Relaxed structures: InAs/In0.0625Al0.5Ga0.4375As0.125Sb0.875 on InP(001)

Each layer is strained to the substrate's lattice, and an alloy is one quasirandom cell.

Bulk In0.0625Al0.5Ga0.4375As0.125Sb0.875, strained in its (001) plane (8 Al, 2 As, 7 Ga, 1 In and 14 Sb atoms), relaxed in r2SCAN+rVV10:
32
Lattice="8.3226 0 0 0 8.3226 0 0 0 12.6103" pbc="T T T"
In 4.183 0.006 0.769
Ga 4.171 4.155 0.772
Ga 8.319 4.173 0.794
Al 8.302 8.314 0.794
Sb 2.102 4.188 2.354
Sb 6.228 4.182 2.372
Sb 2.018 8.295 2.474
Sb 6.307 8.301 2.489
Al 2.077 2.126 3.97
Ga 6.251 2.113 3.951
Al 2.188 6.196 4.075
Al 6.146 6.212 4.066
Sb 4.188 2.1 5.542
Sb 8.302 2.126 5.551
As 4.18 6.2 5.567
Sb 8.316 6.205 5.558
Al 4.173 8.216 7.006
Al 8.321 0.006 7.091
Ga 4.249 4.226 7.108
Al 8.205 4.165 7.191
Sb 2.106 0 8.647
Sb 2.083 4.173 8.621
As 6.224 4.183 8.634
Sb 6.225 8.31 8.657
Ga 6.24 2.194 10.115
Ga 6.252 6.138 10.144
Ga 2.08 2.106 10.206
Al 2.06 6.23 10.228
Sb 4.183 2.176 11.712
Sb 4.185 6.146 11.725
Sb 8.3 2.1 11.784
Sb 8.288 6.227 11.799

A superlattice of the two layers (12 Al, 27 As, 10 Ga, 26 In and 21 Sb atoms), relaxed in r2SCAN:
96
Lattice="8.3226 0 0 0 8.3226 0 0 0 37.84" pbc="T T T"
In 4.158 4.23 0.727
In 4.163 8.246 0.721
In 8.322 8.314 0.825
In 0.004 4.167 0.881
As 2.125 4.178 2.376
As 6.199 4.18 2.369
As 2.111 8.304 2.351
As 6.213 8.301 2.352
In 2.112 2.073 3.924
In 6.214 2.074 3.92
In 2.09 6.248 3.961
In 6.236 6.245 3.962
As 0.001 2.08 5.475
As 4.165 2.078 5.531
As 0.002 6.243 5.523
As 4.163 6.245 5.54
In 0.002 0.014 7.083
In 4.163 0.002 7.106
In 0.002 4.148 7.084
In 4.163 4.16 7.105
As 2.079 0.005 8.668
As 6.248 0.004 8.668
As 2.078 4.159 8.673
As 6.249 4.159 8.673
In 6.239 2.078 10.249
In 2.086 6.246 10.246
In 6.24 6.247 10.244
In 2.087 2.079 10.25
As 0.001 2.067 11.813
As 4.164 2.078 11.834
As 4.164 6.247 11.835
As 0.001 6.259 11.811
In 0.001 0.002 13.409
In 4.163 0.005 13.425
In 4.165 4.16 13.412
In 8.321 4.163 13.355
As 2.052 4.158 14.948
As 2.074 0.007 14.998
As 6.252 0.008 15.001
As 6.273 4.157 14.959
In 2.054 6.221 16.539
In 6.269 6.226 16.545
In 2.038 2.106 16.557
In 6.286 2.101 16.567
As 4.157 2.179 18.072
As 4.159 6.15 18.073
As 0.006 2.084 18.234
As 0.004 6.247 18.179
In 4.144 0.006 19.527
Ga 4.165 4.161 19.499
Ga 0.001 4.194 19.573
Al 0.014 8.299 19.565
Sb 2.115 4.194 21.118
Sb 6.213 4.192 21.122
Sb 6.303 8.293 21.217
Sb 2.014 8.292 21.271
Al 2.076 2.134 22.732
Ga 6.248 2.105 22.681
Al 2.192 6.189 22.846
Al 6.139 6.22 22.813
Sb 4.193 2.099 24.287
Sb 8.293 2.126 24.295
As 4.184 6.2 24.325
Sb 8.309 6.202 24.307
Al 8.319 0.005 25.832
Al 4.173 8.218 25.753
Ga 4.25 4.221 25.853
Al 8.202 4.163 25.936
Sb 2.082 4.17 27.363
As 6.223 4.18 27.372
Sb 2.104 8.32 27.388
Sb 6.225 8.31 27.399
Ga 2.08 2.103 28.948
Ga 6.24 2.195 28.853
Ga 6.248 6.133 28.875
Al 2.062 6.229 28.969
Sb 8.296 2.102 30.519
Sb 4.186 2.18 30.45
Sb 4.189 6.142 30.464
Sb 8.282 6.219 30.528
In 4.205 0.007 32.112
Ga 4.17 4.154 32.128
Ga 8.318 4.171 32.141
Al 8.283 8.309 32.12
Sb 2.096 4.186 33.707
Sb 6.231 4.184 33.728
Sb 2.008 8.288 33.765
Sb 6.32 8.298 33.849
Al 2.059 2.09 35.283
Ga 6.269 2.115 35.314
Al 2.177 6.224 35.395
Al 6.145 6.21 35.431
Sb 4.163 2.081 36.835
Sb 0.006 2.108 36.899
Sb 0.008 6.211 36.888
As 4.152 6.235 36.859
